Relaxed structures from a DFT study of the reaction O-H* + SiH(NMe2)3 → O-SiH(NMe2)2* + HNMe2 (first ligand exchange) on Si(100)-(2×1), with one OH and one H on each dimer, and every OH on the same side of the row

They can include metastable forms, forms that only their symmetry keeps from distorting, and reference structures, such as a clean host or a free molecule. Many lattices were held, and may come from another functional. Learned potentials proposed many of the starting structures, and made any amorphous part.

A slab (4 C, 36 H, 2 N, 4 O and 57 Si atoms), relaxed in r2SCAN+rVV10 with the first 32 atoms held:
103
Lattice="10.8715 0 0 0 10.8715 0 0 0 30" pbc="T T F"
H 0.806 0.806 6.005
H 6.239 0.804 6
H 1.912 1.912 6.005
H 7.35 1.914 6
H 3.524 3.524 6.005
H 8.957 3.522 6
H 4.63 4.63 6.005
H 10.068 4.632 6
H 0.804 6.239 6
H 6.242 6.242 6.005
H 7.348 7.348 6.005
H 1.914 7.35 6
H 3.522 8.957 6
H 8.959 8.959 6.005
H 4.632 10.068 6
H 10.066 10.066 6.005
Si 0 0 6.928
Si 5.436 0 6.928
Si 2.718 2.718 6.928
Si 8.154 2.718 6.928
Si 0 5.436 6.928
Si 5.436 5.436 6.928
Si 2.718 8.154 6.928
Si 8.154 8.154 6.928
Si 4.077 1.359 8.287
Si 9.513 1.359 8.287
Si 1.359 4.077 8.287
Si 6.795 4.077 8.287
Si 4.077 6.795 8.287
Si 9.513 6.795 8.287
Si 1.359 9.513 8.287
Si 6.795 9.513 8.287
Si 8.132 0.023 9.642
Si 5.456 2.697 9.64
Si 10.85 2.74 9.646
Si 8.182 5.409 9.64
Si 2.693 5.457 9.642
Si 0.02 8.13 9.64
Si 5.414 8.176 9.641
Si 2.734 10.857 9.644
Si 1.354 1.365 10.935
Si 4.071 4.073 10.918
Si 6.801 6.791 10.908
Si 9.513 9.512 10.917
Si 6.801 1.367 11.074
Si 9.516 4.074 11.086
Si 1.35 6.787 11.076
Si 4.073 9.516 11.07
Si 5.454 5.419 12.22
Si 8.166 8.137 12.229
Si 10.869 10.863 12.247
Si 2.72 2.721 12.257
Si 5.44 0.005 12.457
Si 8.164 2.712 12.487
Si 0.005 5.425 12.494
Si 2.712 8.149 12.456
Si 9.581 1.273 13.745
Si 4.024 1.427 13.723
Si 6.731 4.145 13.726
Si 4.147 6.715 13.672
Si 9.444 6.861 13.735
Si 6.868 9.442 13.684
Si 1.29 9.565 13.719
Si 1.435 4.006 13.767
Si 2.242 0.473 14.922
Si 4.94 3.224 14.939
Si 7.615 5.968 14.923
Si 5.907 7.669 14.895
Si 10.364 8.661 14.941
Si 0.536 2.168 14.954
Si 3.246 4.954 14.952
Si 8.622 10.35 14.961
H 2.597 0.111 16.329
H 5.314 2.858 16.34
H 7.914 5.65 16.35
H 10.741 8.293 16.342
O 5.37 8.058 16.429
O 0.187 2.494 16.538
H 8.674 3.317 16.511
O 2.853 5.453 16.492
O 8.047 10.669 16.474
H 10.204 5.542 16.849
H 3.398 6.177 16.822
H 5.903 8.718 16.888
H 8.537 0.465 17.029
Si 9.761 2.923 17.437
C 10.51 5.488 17.899
H 0.726 5.628 17.929
H 0.24 0.544 18.22
N 9.242 1.5 18.282
H 10.028 6.323 18.424
N 10.114 4.214 18.482
H 7.317 2.285 18.603
C 10.209 0.554 18.833
H 9.782 10.414 18.832
H 7.538 0.614 19.145
C 8.02 1.597 19.08
C 10.566 4.054 19.849
H 10.49 0.801 19.866
H 0.79 4.116 19.932
H 8.215 1.952 20.101
H 10.249 3.09 20.25
H 10.14 4.84 20.488

A slab (4 C, 36 H, 2 N, 4 O and 57 Si atoms), relaxed in r2SCAN+rVV10 with the first 32 atoms held:
103
Lattice="10.8715 0 0 0 10.8715 0 0 0 30" pbc="T T F"
H 0.806 0.806 6.005
H 6.239 0.804 6
H 1.912 1.912 6.005
H 7.35 1.914 6
H 3.524 3.524 6.005
H 8.957 3.522 6
H 4.63 4.63 6.005
H 10.068 4.632 6
H 0.804 6.239 6
H 6.242 6.242 6.005
H 7.348 7.348 6.005
H 1.914 7.35 6
H 3.522 8.957 6
H 8.959 8.959 6.005
H 4.632 10.068 6
H 10.066 10.066 6.005
Si 0 0 6.928
Si 5.436 0 6.928
Si 2.718 2.718 6.928
Si 8.154 2.718 6.928
Si 0 5.436 6.928
Si 5.436 5.436 6.928
Si 2.718 8.154 6.928
Si 8.154 8.154 6.928
Si 4.077 1.359 8.287
Si 9.513 1.359 8.287
Si 1.359 4.077 8.287
Si 6.795 4.077 8.287
Si 4.077 6.795 8.287
Si 9.513 6.795 8.287
Si 1.359 9.513 8.287
Si 6.795 9.513 8.287
Si 8.132 0.024 9.641
Si 5.457 2.698 9.641
Si 10.848 2.741 9.644
Si 8.177 5.411 9.642
Si 2.695 5.459 9.641
Si 0.023 8.13 9.64
Si 5.413 8.176 9.642
Si 2.735 10.854 9.645
Si 1.352 1.362 10.929
Si 4.075 4.078 10.92
Si 6.796 6.791 10.916
Si 9.513 9.512 10.914
Si 6.797 1.364 11.074
Si 9.512 4.074 11.082
Si 1.359 6.793 11.076
Si 4.075 9.514 11.074
Si 2.721 2.72 12.242
Si 5.448 5.425 12.238
Si 8.166 8.14 12.227
Si 10.87 10.86 12.244
Si 5.442 0 12.463
Si 8.159 2.709 12.483
Si 0.003 5.432 12.477
Si 2.721 8.151 12.471
Si 9.574 1.267 13.736
Si 4.017 1.427 13.713
Si 1.431 4.01 13.735
Si 6.731 4.141 13.734
Si 4.15 6.719 13.71
Si 9.451 6.863 13.723
Si 6.875 9.438 13.695
Si 1.291 9.57 13.723
Si 2.23 0.491 14.918
Si 0.515 2.195 14.926
Si 4.922 3.225 14.93
Si 7.648 5.952 14.928
Si 5.935 7.662 14.923
Si 10.369 8.656 14.939
Si 3.22 4.942 14.954
Si 8.632 10.345 14.972
H 2.604 0.14 16.322
H 5.255 2.858 16.34
H 8.008 5.612 16.339
H 10.742 8.279 16.338
O 0.107 2.609 16.47
O 2.777 5.372 16.501
O 5.446 8.08 16.463
O 8.076 10.652 16.497
H 8.505 3.136 16.665
H 3.318 6.066 16.895
H 5.987 8.758 16.887
H 8.571 0.434 17.061
H 7.169 2.254 17.425
C 8.131 2.743 17.613
H 0.532 0.605 18.011
Si 10.789 1.95 17.954
N 9.077 1.775 18.164
H 7.953 3.59 18.291
H 2.615 3.578 18.752
H 0.533 4.994 18.906
H 2.465 1.832 19.054
N 0.649 2.887 19.172
H 7.658 0.734 19.319
C 8.629 1.227 19.443
C 2.092 2.817 19.351
H 9.892 4.199 19.388
C 0.105 4.189 19.523
H 9.345 0.485 19.805
H 8.525 2.006 20.211
H 2.351 2.971 20.407
H 0.313 4.421 20.575

A slab (4 C, 36 H, 2 N, 4 O and 57 Si atoms), relaxed in r2SCAN+rVV10 with the first 32 atoms held:
103
Lattice="10.8715 0 0 0 10.8715 0 0 0 30" pbc="T T F"
H 0.806 0.806 6.006
H 6.239 0.804 6
H 1.912 1.912 6.006
H 7.35 1.914 6
H 3.524 3.524 6.006
H 8.957 3.522 6
H 4.63 4.63 6.006
H 10.068 4.632 6
H 0.804 6.239 6
H 6.242 6.242 6.006
H 7.348 7.348 6.006
H 1.914 7.35 6
H 3.522 8.957 6
H 8.959 8.959 6.006
H 4.632 10.068 6
H 10.066 10.066 6.006
Si 0 0 6.928
Si 5.436 0 6.928
Si 2.718 2.718 6.928
Si 8.154 2.718 6.928
Si 0 5.436 6.928
Si 5.436 5.436 6.928
Si 2.718 8.154 6.928
Si 8.154 8.154 6.928
Si 4.077 1.359 8.287
Si 9.513 1.359 8.287
Si 1.359 4.077 8.287
Si 6.795 4.077 8.287
Si 4.077 6.795 8.287
Si 9.513 6.795 8.287
Si 1.359 9.513 8.287
Si 6.795 9.513 8.287
Si 8.133 0.024 9.643
Si 5.458 2.696 9.643
Si 10.849 2.738 9.644
Si 8.179 5.409 9.641
Si 2.696 5.459 9.641
Si 0.022 8.133 9.642
Si 5.413 8.176 9.64
Si 2.735 10.855 9.646
Si 1.351 1.361 10.932
Si 4.075 4.076 10.919
Si 6.796 6.791 10.91
Si 9.514 9.516 10.92
Si 6.799 1.363 11.079
Si 9.511 4.068 11.083
Si 1.358 6.793 11.076
Si 4.077 9.516 11.073
Si 2.72 2.72 12.243
Si 5.452 5.422 12.232
Si 8.162 8.141 12.223
Si -0.001 10.863 12.257
Si 5.442 0 12.468
Si 8.162 2.705 12.493
Si 0.004 5.425 12.472
Si 2.721 8.154 12.466
Si 4.014 1.428 13.715
Si 1.43 4.006 13.737
Si 6.729 4.14 13.735
Si 4.152 6.719 13.695
Si 9.445 6.854 13.707
Si 6.874 9.434 13.7
Si 1.296 9.568 13.731
Si 9.577 1.267 13.76
Si 2.23 0.494 14.928
Si 4.915 3.231 14.929
Si 3.218 4.955 14.945
Si 7.647 5.951 14.925
Si 5.928 7.655 14.919
Si 10.372 8.631 14.928
Si 0.517 2.203 14.955
Si 8.64 10.326 14.978
H 2.631 0.137 16.322
H 5.245 2.867 16.34
H 8.014 5.614 16.335
H 10.734 8.216 16.316
O 0.123 2.653 16.489
H 8.471 2.99 16.493
O 2.776 5.412 16.481
O 5.415 8.058 16.456
O 8.103 10.612 16.513
H 3.319 6.109 16.868
H 5.973 8.702 16.909
H 8.583 0.427 17.061
H 7.139 2.21 17.358
C 8.113 2.694 17.481
H 1.233 9.871 17.802
H 10.378 10.242 17.93
Si 10.739 2.198 18.033
N 9.053 1.753 18.102
H 7.972 3.601 18.085
C 0.473 10.365 18.423
N 0.782 0.896 18.625
H 2.886 0.685 18.661
H 0.193 3.376 18.866
H 7.598 0.761 19.253
C 2.069 1.108 19.262
C 8.544 1.294 19.397
H 2.262 2.176 19.393
H 0.434 9.832 19.384
H 9.257 0.612 19.864
H 8.36 2.131 20.086
H 2.098 0.63 20.251

A slab (4 C, 36 H, 2 N, 4 O and 57 Si atoms), relaxed in r2SCAN+rVV10 with the first 32 atoms held:
103
Lattice="10.8715 0 0 0 10.8715 0 0 0 30" pbc="T T F"
H 0.806 0.806 6.005
H 6.239 0.804 6
H 1.912 1.912 6.005
H 7.35 1.914 6
H 3.524 3.524 6.005
H 8.957 3.522 6
H 4.63 4.63 6.005
H 10.068 4.632 6
H 0.804 6.239 6
H 6.242 6.242 6.005
H 7.348 7.348 6.005
H 1.914 7.35 6
H 3.522 8.957 6
H 8.959 8.959 6.005
H 4.632 10.068 6
H 10.066 10.066 6.005
Si 0 0 6.928
Si 5.436 0 6.928
Si 2.718 2.718 6.928
Si 8.154 2.718 6.928
Si 0 5.436 6.928
Si 5.436 5.436 6.928
Si 2.718 8.154 6.928
Si 8.154 8.154 6.928
Si 4.077 1.359 8.287
Si 9.513 1.359 8.287
Si 1.359 4.077 8.287
Si 6.795 4.077 8.287
Si 4.077 6.795 8.287
Si 9.513 6.795 8.287
Si 1.359 9.513 8.287
Si 6.795 9.513 8.287
Si 8.131 0.024 9.641
Si 5.456 2.698 9.641
Si 10.85 2.739 9.645
Si 8.18 5.408 9.64
Si 2.696 5.458 9.642
Si 0.024 8.131 9.64
Si 5.413 8.176 9.641
Si 2.734 10.855 9.645
Si 1.353 1.362 10.933
Si 4.074 4.077 10.921
Si 6.797 6.789 10.909
Si 9.515 9.514 10.913
Si 6.797 1.365 11.074
Si 9.514 4.072 11.083
Si 1.358 6.792 11.076
Si 4.073 9.515 11.072
Si 5.451 5.424 12.232
Si 8.17 8.136 12.217
Si 10.869 10.862 12.249
Si 2.723 2.718 12.25
Si 5.438 0.002 12.461
Si 8.159 2.709 12.484
Si 0.007 5.427 12.479
Si 2.719 8.15 12.468
Si 9.567 1.264 13.743
Si 4.02 1.428 13.725
Si 1.432 4.005 13.746
Si 6.731 4.141 13.73
Si 4.151 6.716 13.701
Si 9.451 6.86 13.717
Si 6.872 9.431 13.676
Si 1.291 9.569 13.725
Si 2.228 0.49 14.924
Si 0.51 2.187 14.939
Si 4.935 3.225 14.944
Si 7.644 5.955 14.918
Si 5.933 7.663 14.912
Si 10.365 8.652 14.935
Si 3.227 4.946 14.954
Si 8.618 10.333 14.964
H 2.59 0.133 16.331
H 5.304 2.856 16.345
H 8.001 5.623 16.329
H 10.734 8.27 16.335
O 0.129 2.559 16.5
O 2.784 5.414 16.49
O 5.448 8.089 16.452
O 8.042 10.631 16.479
H 3.324 6.122 16.861
H 5.982 8.784 16.856
H 8.512 3.213 16.965
H 8.607 0.34 17.078
Si 9.798 2.801 17.568
H 0.478 0.357 17.752
N 9.495 1.218 18.251
C 10.608 0.319 18.552
H 8.451 5.057 18.596
H 10.242 10.16 18.631
N 10.262 4.002 18.672
H 9.895 6.083 18.657
H 1.274 4.948 18.83
H 1.319 3.187 18.868
C 9.451 5.147 19.027
H 7.66 1.873 19.052
C 0.745 4.058 19.195
C 8.489 1.208 19.315
H 8.083 0.198 19.437
H 0.232 0.577 19.5
H 9.345 5.234 20.118
H 8.905 1.537 20.277
H 0.744 4.079 20.294
